Relaxed structures from a DFT study of these cases:
- a 2-atom Ni cluster on bare monoclinic HfO2(-111)
- a single Ni adatom on bare monoclinic HfO2(-111)
- a 3-atom Ni cluster on bare monoclinic HfO2(-111)
- a 4-atom Ni cluster on bare monoclinic HfO2(-111)
- a 5-atom Ni cluster on bare monoclinic HfO2(-111)
- a 6-atom Ni cluster on bare monoclinic HfO2(-111)

They can include metastable forms and reference structures, such as a clean host or a free molecule. Learned potentials proposed many of the starting structures, and made any amorphous part.

A slab (Hf36NiO72), relaxed in r2SCAN+rVV10 with the first 36 atoms held:
109
Lattice="11.8704 0 0 -4.9449 11.0328 0 0 0 27.3" pbc="T T F"
O 7.924 3.174 2
O 2.319 6.852 2
O -3.286 10.529 2
O 10.59 0.416 2.448
O 4.985 4.093 2.448
O -0.62 7.771 2.448
O 4.385 0.5 2.553
O -1.22 4.177 2.553
O 5.045 7.855 2.553
O 8.164 0.628 2.949
Hf 9.442 2.306 2.904
O 2.559 4.306 2.949
Hf 3.837 5.984 2.904
O -3.046 7.983 2.949
Hf -1.768 9.662 2.904
O 1.771 1.988 3.136
O 8.036 5.665 3.136
O 2.431 9.343 3.136
Hf 3.79 2.556 3.16
Hf -1.815 6.234 3.16
Hf 4.451 9.911 3.16
Hf 6.25 0.095 3.445
Hf 0.579 0.316 3.425
Hf 0.645 3.772 3.445
Hf 6.844 3.994 3.425
Hf 6.91 7.45 3.445
Hf 1.239 7.671 3.425
O 5.826 2.098 3.943
O 0.221 5.776 3.943
O 6.486 9.454 3.943
O -0.571 2.208 4.154
O 5.695 5.886 4.154
O 0.09 9.564 4.154
O 8.513 3.06 4.492
O 2.908 6.738 4.492
O -2.697 10.416 4.492
O 3.737 2.89 5.133
O -1.871 6.574 5.13
O 4.397 10.25 5.129
O 6.638 0.184 5.497
O 1.031 3.854 5.497
O 7.294 7.524 5.498
O 0.224 0.266 5.732
O 6.495 3.943 5.731
O 0.887 7.618 5.732
Hf 5.483 2.02 6.033
Hf -0.127 5.703 6.03
Hf 6.157 9.379 6.041
O 4.213 0.431 6.201
O -1.394 4.108 6.193
O 4.88 7.781 6.221
Hf -0.286 2.239 6.276
Hf 5.976 5.914 6.276
Hf 0.378 9.6 6.274
Hf 8.539 3.54 6.493
Hf 2.93 7.213 6.489
Hf -2.68 10.882 6.512
O 9.64 1.68 6.585
O 4.028 5.346 6.56
O -1.556 9.03 6.582
Hf 8.374 0.078 6.739
Hf 2.766 3.751 6.742
Hf -2.84 7.454 6.746
O 1.76 1.834 7.048
O 2.429 9.191 7.037
O 8.023 5.52 7.063
O 7.22 1.928 7.282
O 1.609 5.591 7.277
O -3.985 9.278 7.264
O 4.526 2.897 7.647
O -1.086 6.563 7.639
O 5.164 10.243 7.635
O -0.256 2.737 8.283
O 5.971 6.309 8.308
O 0.429 10.105 8.274
O 8.811 3.592 8.625
O 3.214 7.228 8.607
O -2.366 10.934 8.646
O 8.042 0.01 8.835
O 2.431 3.676 8.833
O -3.17 7.361 8.824
Hf 1.409 1.772 9.343
Hf 7.612 2.017 9.331
Hf 7.699 5.452 9.324
Hf 1.98 5.669 9.324
Hf 2.066 9.146 9.342
Hf -3.551 9.363 9.414
O 0.194 0.111 9.567
Hf 4.467 3.219 9.619
Hf -1.136 6.91 9.608
O 0.888 7.466 9.616
Hf 5.119 10.582 9.602
O 6.494 3.813 9.703
O 6.307 8.769 9.677
O 5.703 1.488 9.82
O 0.089 5.15 9.85
Hf 4.978 7.113 9.832
Hf -1.183 3.467 9.88
Hf -0.512 10.834 9.868
O -1.608 8.936 10.15
O 9.476 1.612 10.215
O 3.852 5.285 10.237
O 3.277 1.695 10.33
O -2.346 5.368 10.332
O 3.928 9.018 10.311
O 0.325 2.585 10.774
O 6.602 6.34 10.824
O 1.021 9.978 10.771
Ni 7.14 8.138 11.342

A slab (Hf36NiO72, net moment 2 μB), relaxed in r2SCAN+rVV10 with the first 36 atoms held:
109
Lattice="11.8704 0 0 -4.9449 11.0328 0 0 0 27.3" pbc="T T F"
O 7.924 3.174 2
O 2.319 6.852 2
O -3.286 10.529 2
O 10.59 0.416 2.448
O 4.985 4.093 2.448
O -0.62 7.771 2.448
O 4.385 0.5 2.553
O -1.22 4.177 2.553
O 5.045 7.855 2.553
O 8.164 0.628 2.949
Hf 9.442 2.306 2.904
O 2.559 4.306 2.949
Hf 3.837 5.984 2.904
O -3.046 7.983 2.949
Hf -1.768 9.662 2.904
O 1.771 1.988 3.136
O 8.036 5.665 3.136
O 2.431 9.343 3.136
Hf 3.79 2.556 3.16
Hf -1.815 6.234 3.16
Hf 4.451 9.911 3.16
Hf 6.25 0.095 3.445
Hf 0.579 0.316 3.425
Hf 0.645 3.772 3.445
Hf 6.844 3.994 3.425
Hf 6.91 7.45 3.445
Hf 1.239 7.671 3.425
O 5.826 2.098 3.943
O 0.221 5.776 3.943
O 6.486 9.454 3.943
O -0.571 2.208 4.154
O 5.695 5.886 4.154
O 0.09 9.564 4.154
O 8.513 3.06 4.492
O 2.908 6.738 4.492
O -2.697 10.416 4.492
O 3.737 2.889 5.133
O -1.872 6.574 5.13
O 4.397 10.248 5.128
O 6.637 0.185 5.496
O 1.031 3.854 5.498
O 7.294 7.523 5.498
O 0.225 0.266 5.732
O 6.496 3.943 5.731
O 0.887 7.618 5.732
Hf 5.483 2.02 6.034
Hf -0.126 5.703 6.031
Hf 6.159 9.379 6.041
O 4.212 0.431 6.203
O -1.392 4.108 6.195
O 4.882 7.782 6.226
Hf -0.286 2.238 6.276
Hf 5.975 5.912 6.276
Hf 0.378 9.599 6.272
Hf 8.54 3.539 6.492
Hf 2.931 7.213 6.488
Hf -2.68 10.881 6.514
O 9.64 1.68 6.578
O 4.026 5.345 6.555
O -1.555 9.029 6.583
Hf 8.374 0.079 6.737
Hf 2.766 3.75 6.743
Hf -2.839 7.454 6.745
O 2.43 9.191 7.036
O 1.761 1.831 7.051
O 8.026 5.519 7.063
O 7.221 1.928 7.281
O 1.61 5.591 7.278
O -3.984 9.275 7.266
O 4.529 2.899 7.65
O -1.088 6.562 7.64
O 5.17 10.256 7.63
O -0.258 2.723 8.286
O 5.97 6.297 8.305
O 0.43 10.108 8.271
O 8.812 3.586 8.622
O 3.216 7.228 8.605
O -2.376 10.929 8.648
O 8.043 0.009 8.832
O 2.432 3.675 8.836
O -3.173 7.357 8.825
Hf 1.411 1.766 9.349
Hf 7.613 2.015 9.332
Hf 7.705 5.447 9.317
Hf 1.983 5.668 9.326
Hf 2.064 9.148 9.341
Hf -3.556 9.348 9.42
O 0.202 0.095 9.612
Hf 4.47 3.221 9.621
Hf -1.134 6.908 9.611
O 0.89 7.465 9.611
Hf 5.119 10.576 9.6
O 6.499 3.817 9.716
O 6.296 8.766 9.674
O 5.704 1.491 9.816
Hf 4.983 7.123 9.825
Hf -1.182 3.463 9.881
O 0.093 5.147 9.85
Hf -0.514 10.834 9.863
O -1.6 8.936 10.133
O 9.477 1.609 10.215
O 3.86 5.29 10.239
O 3.279 1.695 10.328
O -2.341 5.359 10.323
O 3.924 9.021 10.312
O 0.332 2.591 10.776
O 6.628 6.376 10.813
O 1.017 9.978 10.768
Ni 7.167 8.119 11.432

A slab (Hf36NiO72), relaxed in r2SCAN+rVV10 with the first 36 atoms held:
109
Lattice="11.8704 0 0 -4.9449 11.0328 0 0 0 27.3" pbc="T T F"
O 7.924 3.174 2
O 2.319 6.852 2
O -3.286 10.529 2
O 10.59 0.416 2.448
O 4.985 4.093 2.448
O -0.62 7.771 2.448
O 4.385 0.5 2.553
O -1.22 4.177 2.553
O 5.045 7.855 2.553
O 8.164 0.628 2.949
Hf 9.442 2.306 2.904
O 2.559 4.306 2.949
Hf 3.837 5.984 2.904
O -3.046 7.983 2.949
Hf -1.768 9.662 2.904
O 1.771 1.988 3.136
O 8.036 5.665 3.136
O 2.431 9.343 3.136
Hf 3.79 2.556 3.16
Hf -1.815 6.234 3.16
Hf 4.451 9.911 3.16
Hf 6.25 0.095 3.445
Hf 0.579 0.316 3.425
Hf 0.645 3.772 3.445
Hf 6.844 3.994 3.425
Hf 6.91 7.45 3.445
Hf 1.239 7.671 3.425
O 5.826 2.098 3.943
O 0.221 5.776 3.943
O 6.486 9.454 3.943
O -0.571 2.208 4.154
O 5.695 5.886 4.154
O 0.09 9.564 4.154
O 8.513 3.06 4.492
O 2.908 6.738 4.492
O -2.697 10.416 4.492
O 3.718 2.879 5.125
O -1.878 6.551 5.14
O 4.402 10.22 5.121
O 6.619 0.162 5.492
O 1.023 3.859 5.495
O 7.301 7.522 5.509
O 0.235 0.262 5.734
O 6.494 3.953 5.719
O 0.879 7.614 5.723
Hf 5.484 2.03 6.034
Hf -0.126 5.702 6.034
Hf 6.151 9.375 6.042
O -1.381 4.106 6.246
O 4.882 7.781 6.218
O 4.226 0.428 6.268
Hf -0.278 2.238 6.282
Hf 5.977 5.909 6.277
Hf 0.367 9.585 6.282
O 9.658 1.673 6.546
Hf 8.537 3.522 6.511
O 4.022 5.364 6.55
Hf 2.932 7.215 6.481
O -1.585 9.021 6.547
Hf -2.673 10.889 6.506
Hf 8.385 0.101 6.692
Hf 2.757 3.767 6.735
Hf -2.839 7.425 6.758
O 2.404 9.182 7.037
O 1.755 1.839 7.062
O 8.036 5.491 7.083
O 7.229 1.935 7.215
O 1.607 5.602 7.283
O -3.981 9.272 7.295
O 4.505 2.979 7.594
O 5.202 10.245 7.63
O -1.065 6.601 7.657
O -0.298 2.659 8.319
O 5.994 6.332 8.299
O 0.337 9.888 8.344
O 3.188 7.252 8.604
O -2.378 10.921 8.644
O 8.832 3.499 8.681
O 3.104 11.001 8.697
O 2.406 3.678 8.841
O -3.175 7.349 8.854
Hf 1.996 5.698 9.337
Hf 2.111 9.115 9.283
O 5.54 1.436 9.436
Hf 1.384 1.77 9.376
Hf 7.53 1.955 9.362
Hf 7.666 5.414 9.373
Hf -3.603 9.351 9.351
Hf 4.424 3.209 9.576
Hf -1.146 6.911 9.631
Hf 5.107 10.54 9.626
O 0.215 0.095 9.675
O 6.448 3.751 9.723
O 0.066 5.138 9.78
O 0.899 7.486 9.786
O 6.362 8.799 9.828
Hf -1.195 3.495 9.891
Hf 5.082 7.112 9.882
Hf -0.533 10.836 9.874
O 3.846 5.296 10.218
O -2.337 5.37 10.341
O -1.719 8.957 10.263
O 3.937 8.963 10.31
O 9.342 1.437 10.417
O 3.256 1.681 10.367
O 0.298 2.601 10.801
O 6.601 6.264 10.791
O 1.222 10.243 10.802
Ni 7.766 0.281 11.105

A slab (Hf36NiO72), relaxed in r2SCAN+rVV10 with the first 36 atoms held:
109
Lattice="11.8704 0 0 -4.9449 11.0328 0 0 0 27.3" pbc="T T F"
O 7.924 3.174 2
O 2.319 6.852 2
O -3.286 10.529 2
O 10.59 0.416 2.448
O 4.985 4.093 2.448
O -0.62 7.771 2.448
O 4.385 0.5 2.553
O -1.22 4.177 2.553
O 5.045 7.855 2.553
O 8.164 0.628 2.949
Hf 9.442 2.306 2.904
O 2.559 4.306 2.949
Hf 3.837 5.984 2.904
O -3.046 7.983 2.949
Hf -1.768 9.662 2.904
O 1.771 1.988 3.136
O 8.036 5.665 3.136
O 2.431 9.343 3.136
Hf 3.79 2.556 3.16
Hf -1.815 6.234 3.16
Hf 4.451 9.911 3.16
Hf 6.25 0.095 3.445
Hf 0.579 0.316 3.425
Hf 0.645 3.772 3.445
Hf 6.844 3.994 3.425
Hf 6.91 7.45 3.445
Hf 1.239 7.671 3.425
O 5.826 2.098 3.943
O 0.221 5.776 3.943
O 6.486 9.454 3.943
O -0.571 2.208 4.154
O 5.695 5.886 4.154
O 0.09 9.564 4.154
O 8.513 3.06 4.492
O 2.908 6.738 4.492
O -2.697 10.416 4.492
O 3.722 2.898 5.133
O -1.867 6.559 5.133
O 4.405 10.268 5.127
O 6.635 0.181 5.496
O 1.042 3.854 5.507
O 7.297 7.531 5.493
O 0.238 0.276 5.746
O 6.498 3.949 5.725
O 0.881 7.608 5.742
Hf 5.483 2.028 6.018
Hf -0.099 5.691 6.047
Hf 6.141 9.377 6.029
O 4.218 0.424 6.211
O -1.392 4.108 6.193
O 4.868 7.793 6.182
Hf -0.28 2.251 6.281
Hf 5.971 5.926 6.282
Hf 0.368 9.589 6.271
Hf 8.535 3.543 6.493
Hf 2.921 7.206 6.498
Hf -2.67 10.895 6.506
O 9.651 1.68 6.605
O 4.037 5.356 6.564
O -1.58 9.015 6.553
Hf 8.368 0.085 6.731
Hf -2.839 7.424 6.73
Hf 2.781 3.771 6.791
O 2.423 9.202 7.028
O 1.765 1.853 7.105
O 8.017 5.513 7.059
O 7.22 1.935 7.276
O 1.623 5.582 7.317
O -4.007 9.258 7.275
O 4.537 2.897 7.599
O -1.102 6.543 7.649
O 5.168 10.231 7.641
O -0.258 2.78 8.291
O 6.005 6.435 8.284
O 0.368 9.981 8.289
O 8.771 3.589 8.632
O 3.246 7.256 8.589
O -2.379 10.857 8.593
O 8.032 0.017 8.817
O -3.192 7.353 8.834
O 2.521 3.716 8.959
Hf 7.622 1.998 9.341
Hf 7.655 5.48 9.338
Hf 2.07 9.139 9.327
Hf -3.617 9.35 9.317
Hf 1.379 1.792 9.372
Hf 2.031 5.735 9.463
O 0.213 0.144 9.562
Hf 4.45 2.89 9.61
Hf -1.142 6.89 9.612
O 0.873 7.471 9.596
Hf 5.12 10.633 9.598
O 5.72 1.308 9.733
Hf -1.196 3.508 9.878
O 6.522 3.736 9.923
O 0.09 5.17 9.9
Hf 5.019 7.295 9.863
O 6.36 8.902 9.907
Hf -0.568 10.687 9.897
O 9.48 1.615 10.212
O -2.361 5.371 10.316
O -1.758 8.913 10.251
O 3.921 9.116 10.304
O 3.205 1.476 10.383
Ni 5.122 4.821 10.715
O 0.297 2.607 10.788
O 3.599 5.942 10.764
O 6.566 6.33 10.784
O 0.991 9.887 10.787

A slab (Hf36NiO72), relaxed in PBEsol with the first 36 atoms held:
109
Lattice="11.8704 0 0 -4.9449 11.0328 0 0 0 27.3" pbc="T T F"
O 7.924 3.174 2
O 2.319 6.852 2
O -3.286 10.529 2
O 10.59 0.416 2.448
O 4.985 4.093 2.448
O -0.62 7.771 2.448
O 4.385 0.5 2.553
O -1.22 4.177 2.553
O 5.045 7.855 2.553
O 8.164 0.628 2.949
Hf 9.442 2.306 2.904
O 2.559 4.306 2.949
Hf 3.837 5.984 2.904
O -3.046 7.983 2.949
Hf -1.768 9.662 2.904
O 1.771 1.988 3.136
O 8.036 5.665 3.136
O 2.431 9.343 3.136
Hf 3.79 2.556 3.16
Hf -1.815 6.234 3.16
Hf 4.451 9.911 3.16
Hf 6.25 0.095 3.445
Hf 0.579 0.316 3.425
Hf 0.645 3.772 3.445
Hf 6.844 3.994 3.425
Hf 6.91 7.45 3.445
Hf 1.239 7.671 3.425
O 5.826 2.098 3.943
O 0.221 5.776 3.943
O 6.486 9.454 3.943
O -0.571 2.208 4.154
O 5.695 5.886 4.154
O 0.09 9.564 4.154
O 8.513 3.06 4.492
O 2.908 6.738 4.492
O -2.697 10.416 4.492
O 3.735 2.887 5.132
O -1.871 6.57 5.128
O 4.394 10.246 5.128
O 6.637 0.184 5.495
O 1.028 3.856 5.496
O 7.29 7.527 5.497
O 0.225 0.267 5.725
O 6.494 3.94 5.728
O 0.89 7.617 5.728
Hf 5.481 2.014 6.026
Hf -0.128 5.697 6.024
Hf 6.15 9.377 6.034
O 4.212 0.427 6.194
O -1.398 4.107 6.189
O 4.878 7.778 6.222
Hf -0.287 2.241 6.272
Hf 5.98 5.916 6.277
Hf 0.381 9.599 6.271
Hf 8.532 3.539 6.494
Hf 2.927 7.211 6.492
Hf -2.681 10.885 6.506
O 9.64 1.682 6.585
O 4.032 5.346 6.568
O -1.554 9.029 6.582
Hf 8.375 0.08 6.743
Hf 2.766 3.752 6.743
Hf -2.837 7.451 6.739
O 1.752 1.834 7.049
O 2.424 9.19 7.041
O 8.016 5.518 7.055
O 7.22 1.922 7.279
O 1.611 5.589 7.273
O -3.98 9.28 7.251
O 4.518 2.885 7.641
O -1.086 6.56 7.631
O 5.165 10.256 7.624
O -0.259 2.746 8.278
O 5.981 6.319 8.314
O 0.421 10.103 8.273
O 8.805 3.592 8.626
O 3.205 7.231 8.615
O -2.366 10.932 8.634
O 8.036 0.007 8.836
O 2.427 3.675 8.829
O -3.168 7.352 8.806
Hf 1.404 1.77 9.337
Hf 7.608 2.014 9.327
Hf 7.693 5.444 9.331
Hf 1.976 5.669 9.319
Hf 2.064 9.139 9.341
Hf -3.565 9.362 9.368
O 0.198 0.115 9.58
Hf 4.46 3.21 9.609
Hf -1.145 6.907 9.6
O 0.875 7.465 9.606
O 6.298 8.797 9.612
Hf 5.111 10.583 9.601
O 6.482 3.799 9.677
O 5.698 1.481 9.836
Hf 4.981 7.09 9.846
Hf -1.186 3.467 9.874
O 0.085 5.155 9.861
Hf -0.519 10.829 9.864
O 9.47 1.616 10.211
O 3.845 5.277 10.23
O -1.658 8.934 10.182
O 3.271 1.688 10.321
O -2.343 5.368 10.324
O 3.929 9.018 10.307
O 0.322 2.588 10.769
O 6.588 6.261 10.85
O 1.001 9.956 10.769
Ni 7.007 8.107 11.216

A slab (Hf36NiO72), relaxed in rev-vdW-DF2 with the first 36 atoms held:
109
Lattice="11.8704 0 0 -4.9449 11.0328 0 0 0 27.3" pbc="T T F"
O 7.924 3.174 2
O 2.319 6.852 2
O -3.286 10.529 2
O 10.59 0.416 2.448
O 4.985 4.093 2.448
O -0.62 7.771 2.448
O 4.385 0.5 2.553
O -1.22 4.177 2.553
O 5.045 7.855 2.553
O 8.164 0.628 2.949
Hf 9.442 2.306 2.904
O 2.559 4.306 2.949
Hf 3.837 5.984 2.904
O -3.046 7.983 2.949
Hf -1.768 9.662 2.904
O 1.771 1.988 3.136
O 8.036 5.665 3.136
O 2.431 9.343 3.136
Hf 3.79 2.556 3.16
Hf -1.815 6.234 3.16
Hf 4.451 9.911 3.16
Hf 6.25 0.095 3.445
Hf 0.579 0.316 3.425
Hf 0.645 3.772 3.445
Hf 6.844 3.994 3.425
Hf 6.91 7.45 3.445
Hf 1.239 7.671 3.425
O 5.826 2.098 3.943
O 0.221 5.776 3.943
O 6.486 9.454 3.943
O -0.571 2.208 4.154
O 5.695 5.886 4.154
O 0.09 9.564 4.154
O 8.513 3.06 4.492
O 2.908 6.738 4.492
O -2.697 10.416 4.492
O 3.732 2.889 5.147
O -1.874 6.573 5.143
O 4.391 10.249 5.143
O 6.641 0.186 5.509
O 1.034 3.857 5.511
O 7.296 7.529 5.51
O 0.223 0.265 5.748
O 6.491 3.939 5.749
O 0.885 7.615 5.749
Hf 5.481 2.018 6.048
Hf -0.127 5.701 6.046
Hf 6.151 9.379 6.056
O 4.21 0.427 6.22
O -1.399 4.105 6.21
O 4.875 7.779 6.241
Hf -0.285 2.242 6.298
Hf 5.978 5.917 6.3
Hf 0.38 9.601 6.296
Hf 8.53 3.534 6.515
Hf 2.924 7.205 6.512
Hf -2.685 10.878 6.53
O 9.639 1.676 6.604
O 4.028 5.341 6.583
O -1.558 9.024 6.601
Hf 8.373 0.072 6.771
Hf 2.765 3.744 6.773
Hf -2.84 7.443 6.771
O 1.754 1.83 7.079
O 8.018 5.516 7.085
O 2.423 9.188 7.069
O 7.213 1.918 7.318
O 1.603 5.583 7.313
O -3.991 9.272 7.297
O 4.525 2.881 7.686
O -1.084 6.55 7.677
O 5.166 10.24 7.67
O -0.266 2.734 8.325
O 5.965 6.304 8.35
O 0.412 10.091 8.32
O 3.213 7.225 8.647
O 8.809 3.587 8.66
O -2.365 10.926 8.675
O 8.037 0.002 8.881
O 2.429 3.668 8.877
O -3.172 7.348 8.859
Hf 1.402 1.766 9.394
Hf 7.605 2.011 9.381
Hf 7.69 5.445 9.38
Hf 1.977 5.663 9.373
Hf 2.062 9.138 9.396
Hf -3.567 9.352 9.437
O 0.192 0.108 9.633
Hf 4.458 3.206 9.67
Hf -1.145 6.899 9.661
O 0.878 7.461 9.671
O 6.298 8.775 9.69
Hf 5.109 10.576 9.659
O 6.482 3.801 9.752
O 5.695 1.473 9.881
Hf -1.194 3.458 9.938
O 0.086 5.143 9.917
Hf 4.979 7.094 9.903
Hf -0.527 10.82 9.928
O 9.461 1.611 10.288
O 3.842 5.276 10.309
O -1.653 8.928 10.253
O 3.265 1.68 10.399
O -2.35 5.357 10.398
O 3.922 9.007 10.382
O 0.326 2.585 10.838
O 1.009 9.958 10.838
O 6.613 6.312 10.89
Ni 7.03 8.184 11.379

A slab (Hf36Ni2O72, net moment 2 μB), relaxed in r2SCAN+rVV10 with the first 36 atoms held:
110
Lattice="11.8704 0 0 -4.9449 11.0328 0 0 0 27.3" pbc="T T F"
O 7.924 3.174 2
O 2.319 6.852 2
O -3.286 10.529 2
O 10.59 0.416 2.448
O 4.985 4.093 2.448
O -0.62 7.771 2.448
O 4.385 0.5 2.553
O -1.22 4.177 2.553
O 5.045 7.855 2.553
O 8.164 0.628 2.949
Hf 9.442 2.306 2.904
O 2.559 4.306 2.949
Hf 3.837 5.984 2.904
O -3.046 7.983 2.949
Hf -1.768 9.662 2.904
O 1.771 1.988 3.136
O 8.036 5.665 3.136
O 2.431 9.343 3.136
Hf 3.79 2.556 3.16
Hf -1.815 6.234 3.16
Hf 4.451 9.911 3.16
Hf 6.25 0.095 3.445
Hf 0.579 0.316 3.425
Hf 0.645 3.772 3.445
Hf 6.844 3.994 3.425
Hf 6.91 7.45 3.445
Hf 1.239 7.671 3.425
O 5.826 2.098 3.943
O 0.221 5.776 3.943
O 6.486 9.454 3.943
O -0.571 2.208 4.154
O 5.695 5.886 4.154
O 0.09 9.564 4.154
O 8.513 3.06 4.492
O 2.908 6.738 4.492
O -2.697 10.416 4.492
O 3.736 2.897 5.132
O -1.877 6.567 5.125
O 4.398 10.238 5.135
O 6.638 0.177 5.496
O 1.026 3.836 5.501
O 7.296 7.542 5.496
O 0.235 0.265 5.731
O 6.492 3.937 5.734
O 0.885 7.627 5.729
Hf 5.481 2.023 6.032
Hf -0.116 5.707 6.048
Hf 6.148 9.376 6.035
O 4.211 0.432 6.183
O 4.879 7.787 6.214
Hf -0.287 2.232 6.281
O -1.378 4.097 6.252
Hf 5.985 5.921 6.275
Hf 0.37 9.597 6.275
O 9.623 1.668 6.533
Hf 8.533 3.532 6.489
Hf 2.929 7.199 6.498
Hf -2.67 10.9 6.497
O 4.054 5.347 6.58
O -1.571 9.046 6.587
Hf 8.377 0.079 6.735
Hf 2.767 3.766 6.744
Hf -2.834 7.435 6.744
O 8.027 5.514 7.041
O 2.426 9.187 7.044
O 1.761 1.845 7.075
O 1.64 5.603 7.233
O 7.21 1.905 7.284
O -3.988 9.286 7.289
O -1.122 6.591 7.605
O 4.519 2.872 7.65
O 5.201 10.273 7.651
O -0.331 2.509 8.326
O 6.018 6.404 8.283
O 0.427 10.133 8.28
O 8.8 3.54 8.6
O 3.234 7.263 8.647
O -2.395 10.944 8.634
O 2.426 3.671 8.831
O 3.099 11.025 8.835
O -3.184 7.354 8.852
Hf 7.584 1.981 9.335
Hf 7.652 5.452 9.342
Hf 2.116 9.132 9.294
Hf -3.598 9.375 9.342
Hf 1.423 1.791 9.363
O -0.008 5.061 9.445
Hf 2.045 5.673 9.378
O 0.817 7.492 9.412
Hf 4.467 3.211 9.62
O 6.485 3.767 9.636
Hf -1.19 6.865 9.618
Hf 5.146 10.579 9.626
O 0.251 0.136 9.804
Hf -1.29 3.438 9.816
O 6.357 8.835 9.793
O 5.71 1.432 9.904
Hf 5.084 7.147 9.875
Hf -0.525 10.787 9.884
O 3.982 5.237 10.136
O 9.457 1.605 10.247
O -1.748 8.971 10.221
O 3.266 1.674 10.342
O -2.36 5.299 10.321
O 3.946 9.061 10.332
O 0.393 2.846 10.823
O 6.61 6.288 10.777
O 0.958 9.788 10.785
Ni 0.652 4.806 11.323
Ni 0.932 7.168 11.372

A slab (Hf36Ni2O72, net moment 2 μB), relaxed in r2SCAN+rVV10 with the first 36 atoms held:
110
Lattice="11.8704 0 0 -4.9449 11.0328 0 0 0 27.3" pbc="T T F"
O 7.924 3.174 2
O 2.319 6.852 2
O -3.286 10.529 2
O 10.59 0.416 2.448
O 4.985 4.093 2.448
O -0.62 7.771 2.448
O 4.385 0.5 2.553
O -1.22 4.177 2.553
O 5.045 7.855 2.553
O 8.164 0.628 2.949
Hf 9.442 2.306 2.904
O 2.559 4.306 2.949
Hf 3.837 5.984 2.904
O -3.046 7.983 2.949
Hf -1.768 9.662 2.904
O 1.771 1.988 3.136
O 8.036 5.665 3.136
O 2.431 9.343 3.136
Hf 3.79 2.556 3.16
Hf -1.815 6.234 3.16
Hf 4.451 9.911 3.16
Hf 6.25 0.095 3.445
Hf 0.579 0.316 3.425
Hf 0.645 3.772 3.445
Hf 6.844 3.994 3.425
Hf 6.91 7.45 3.445
Hf 1.239 7.671 3.425
O 5.826 2.098 3.943
O 0.221 5.776 3.943
O 6.486 9.454 3.943
O -0.571 2.208 4.154
O 5.695 5.886 4.154
O 0.09 9.564 4.154
O 8.513 3.06 4.492
O 2.908 6.738 4.492
O -2.697 10.416 4.492
O 3.741 2.892 5.127
O -1.872 6.575 5.138
O 4.394 10.255 5.124
O 6.632 0.183 5.497
O 1.034 3.859 5.495
O 7.299 7.524 5.5
O 0.224 0.264 5.736
O 6.5 3.946 5.731
O 0.883 7.621 5.735
Hf 5.488 2.023 6.029
Hf -0.125 5.708 6.031
Hf 6.152 9.377 6.04
O 4.218 0.429 6.221
O -1.389 4.105 6.179
O 4.876 7.783 6.195
Hf -0.289 2.241 6.269
Hf 5.983 5.92 6.275
Hf 0.371 9.601 6.293
Hf 8.546 3.543 6.5
Hf 2.93 7.228 6.498
Hf -2.677 10.86 6.499
O 9.651 1.672 6.591
O 4.033 5.359 6.563
O -1.567 9.018 6.57
Hf 8.369 0.073 6.731
Hf 2.775 3.777 6.717
Hf -2.845 7.441 6.768
O 1.783 1.827 7.024
O 2.405 9.203 7.045
O 8.032 5.516 7.067
O 7.227 1.927 7.273
O 1.611 5.607 7.275
O -3.991 9.274 7.267
O 4.533 2.916 7.625
O 5.129 10.215 7.623
O -1.088 6.546 7.661
O -0.209 2.779 8.273
O 5.992 6.371 8.286
O 0.362 10.036 8.32
O 8.871 3.552 8.621
O 3.213 7.246 8.614
O -2.371 10.911 8.641
O 8.014 -0.001 8.832
O 2.439 3.695 8.802
O -3.165 7.378 8.866
Hf 1.508 1.781 9.229
Hf 7.62 2.01 9.323
Hf 2.011 5.679 9.329
O 0.127 0.158 9.416
Hf 7.685 5.482 9.359
Hf 2.025 9.139 9.369
Hf -3.633 9.379 9.428
Hf 4.502 3.276 9.588
O 6.525 3.801 9.649
Hf -1.124 6.843 9.636
Hf 5.063 10.564 9.595
O 0.882 7.436 9.679
O 5.713 1.491 9.823
O 6.308 8.837 9.756
Hf -1.177 3.415 9.868
O 0.126 5.083 9.899
Hf 5.063 7.16 9.864
Hf -0.537 10.89 9.927
O 9.467 1.59 10.229
O 3.871 5.287 10.222
O 3.319 1.779 10.271
O -2.323 5.319 10.334
O -1.654 8.837 10.314
O 3.894 9.024 10.338
O 0.306 2.38 10.802
O 6.598 6.312 10.772
O 0.99 9.99 10.803
Ni 0.807 0.444 11.294
Ni -2.518 9.815 11.732
